Relaxed surfaces of YVO4 (I41/a)

Miller indices refer to the conventional cell with roughly a = 5.0 Å, c = 11.2 Å. A slab's termination, or an adsorbate's site, needn't be the most stable one. Unless it was free, the lattice is the bulk crystal's, which may come from another functional.

A (001) slab (16 O, 4 V and 4 Y atoms), relaxed in r2SCAN:
24
Lattice="5.0281 0 0 0 5.0281 0 0 0 25.5038" pbc="T T F"
O 1.354 0.405 7.664
O 3.674 2.109 7.664
V 2.514 1.257 8.551
Y 0 3.771 8.642
O 1.691 2.543 9.434
O 3.337 4.999 9.434
O 4.261 2.535 10.465
O 0.767 5.007 10.465
V 0 1.257 11.344
Y 2.514 3.771 11.33
O 3.764 0.529 12.247
O 1.264 1.985 12.247
O 3.764 3.043 13.257
O 1.264 4.499 13.257
Y 2.514 1.257 14.174
V 0 3.771 14.16
O 4.261 0.021 15.039
O 0.767 2.493 15.039
O 1.691 0.029 16.07
O 3.337 2.485 16.07
Y 0 1.257 16.862
V 2.514 3.771 16.953
O 1.354 2.919 17.84
O 3.674 4.623 17.84

A (114) slab (40 O, 10 V and 10 Y atoms), relaxed in r2SCAN:
60
Lattice="7.1107 0 0 3.5554 9.0517 0 0 0 28.3671" pbc="T T F"
O 7.689 7.744 7.96
V 6.564 7.674 9.207
O 4.941 8.533 9.239
O 3.212 1.675 9.341
Y 9.677 7.921 9.292
O 6.292 6.064 9.56
O 6.113 1.117 9.653
O 2.786 5.741 9.811
O 4.909 3.556 10.244
Y 1.169 1.565 10.288
V 4.6 1.925 10.27
O 7.737 8.199 10.395
V 2.56 5.082 11.345
O 2.107 3.404 11.364
Y 6.085 5.013 11.534
O 10.203 7.953 11.547
O 4.138 1.414 11.888
O 6.686 2.752 12.037
O 8.277 5.89 11.954
O 5.822 7.279 12.091
O 1.386 0.737 12.31
O 3.976 5.258 12.352
V 4.449 8.138 12.577
Y 8.006 8.188 12.584
Y 2.726 2.308 13.54
V 6.266 2.233 13.6
O 5.916 0.543 13.754
O 6.512 5.133 13.848
O 4.842 3.109 14.072
O 4.045 7.535 14.141
O 3.066 0.069 14.226
O 2.268 4.496 14.295
O 7.709 2.471 14.519
O 8.305 7.062 14.613
Y 4.385 5.297 14.827
V 7.955 5.371 14.767
V 6.218 8.518 15.79
Y 9.771 8.468 15.783
O 3.134 2.347 16.015
O 5.725 6.867 16.057
O 1.289 0.325 16.276
O 7.535 4.852 16.33
O 5.945 1.715 16.413
O 2.973 6.191 16.479
Y 1.025 2.591 16.833
O 7.574 8.703 16.82
V 4.551 2.523 17.022
O 5.004 4.2 17.003
O 10.04 8.457 17.972
O 2.202 4.048 18.123
V 2.511 5.68 18.097
Y 5.941 6.039 18.079
O 4.325 1.863 18.557
O 8.108 6.487 18.714
O 0.818 1.54 18.808
O 3.899 5.93 19.026
O 5.725 8.123 19.128
Y 8.1 8.735 19.075
V 4.102 8.982 19.16
O 10.088 8.912 20.407

A (213) slab (48 O, 12 V and 12 Y atoms), relaxed in r2SCAN:
72
Lattice="6.6341 0 0 1.9054 11.0804 0 0 0 27.7523" pbc="T T F"
O 7.904 7.688 6.652
O 6.864 10 7.852
V 7.754 8.487 8.015
O 2.669 9.116 8.635
O 6.109 3.706 8.683
O 2.066 0.486 9.032
Y 4.96 9.525 8.991
O 4.587 1.501 9.137
O 6.567 7.738 9.136
Y 6.399 0.131 9.341
O 2.615 3.376 9.362
V 3.063 1.792 9.726
V 6.351 3.524 10.238
O 6.94 1.892 10.643
O 6.386 10.359 10.572
O 7.343 4.922 10.741
Y 2.922 5.002 10.868
O 4.592 8.368 10.913
O 2.153 7.228 11.037
O 4.841 3.801 11.108
Y 6.49 6.956 11.245
O 2.571 10.161 11.244
O 3.046 1.681 11.494
V 3.059 8.559 11.676
O 4.493 6.169 12.331
V 6.414 10.296 12.276
Y 1.196 0.969 12.622
O 7.026 8.704 12.607
O 5.489 0.543 12.758
O 2.666 4.171 12.904
O 4.881 10.47 13.017
Y 4.489 2.645 13.088
O 6.834 3.047 13.125
O 7.258 5.943 13.286
O 3.064 8.488 13.383
V 1.14 4.359 13.708
V 4.507 6.078 14.044
O 2.583 1.949 14.369
O 5.023 4.494 14.466
O 5.446 7.39 14.628
Y 7.791 7.792 14.665
O 2.671 11.047 14.736
O 2.98 6.266 14.848
O 6.792 9.894 14.994
O 5.255 1.733 15.146
Y 4.451 9.468 15.13
O 1.153 4.268 15.421
V 5.867 0.141 15.476
V 2.587 1.878 16.076
O 2.6 8.756 16.258
O 3.076 0.276 16.509
Y 5.791 3.481 16.507
O 7.44 6.636 16.644
O 3.494 3.209 16.715
O 1.054 2.069 16.839
Y 2.725 5.435 16.884
O 4.938 5.515 17.011
O 5.341 8.545 17.109
O 5.895 0.078 17.18
V 5.93 6.913 17.514
V 2.584 8.645 18.026
O 3.031 7.061 18.391
Y 5.882 10.306 18.411
O 5.714 2.699 18.617
O 7.693 8.936 18.615
O 3.581 9.951 18.72
Y 0.687 0.912 18.762
O 2.977 1.321 19.117
O 6.171 6.732 19.069
V 4.527 1.95 19.738
O 5.417 0.437 19.9
O 4.377 2.749 21.1

A (112) slab (32 O, 8 V and 8 Y atoms), relaxed in r2SCAN:
48
Lattice="6.6341 0 0 0 7.1107 0 0 0 27.6605" pbc="T T F"
O 1.372 0.682 7.725
O 4.585 0.481 8.507
O 6.548 5.631 8.681
O 4.005 4.726 8.954
V 1.633 0.955 9.267
O 2.602 2.453 9.326
V 5.039 6.145 9.25
Y 4.826 2.561 9.456
Y 1.736 4.586 9.486
O 0.122 1.423 10.026
O 2.261 6.62 10.115
O 6.366 3.983 10.685
O 5.017 6.531 10.97
O 2.555 4.11 11.543
O 4.548 2.239 11.637
O 2.094 1.272 12.157
Y 6.418 0.864 12.274
V 6.373 4.435 12.341
Y 3.12 6.254 12.299
V 3.045 2.675 12.369
O 0.737 5.841 12.457
O 4.854 4.806 13.07
O 0.311 3.027 13.156
O 4.505 0.52 13.621
O 3.047 3.035 14.039
O 0.607 0.528 14.504
O 2.698 5.86 14.591
O 0.181 4.825 15.204
V 4.507 0.881 15.292
V 1.179 6.231 15.32
Y 1.134 2.691 15.386
Y 4.432 4.412 15.362
O 5.458 2.283 15.504
O 3.004 1.317 16.023
O 4.997 6.556 16.118
O 2.535 4.135 16.69
O 1.186 6.683 16.975
O 5.291 4.046 17.545
O 0.796 2.132 17.635
Y 2.726 0.994 18.205
Y 5.816 6.08 18.174
O 4.95 1.103 18.335
V 5.919 2.601 18.393
V 2.513 4.521 18.41
O 3.547 5.94 18.706
O 1.004 5.035 18.979
O 2.967 3.074 19.153
O 6.18 2.874 19.935
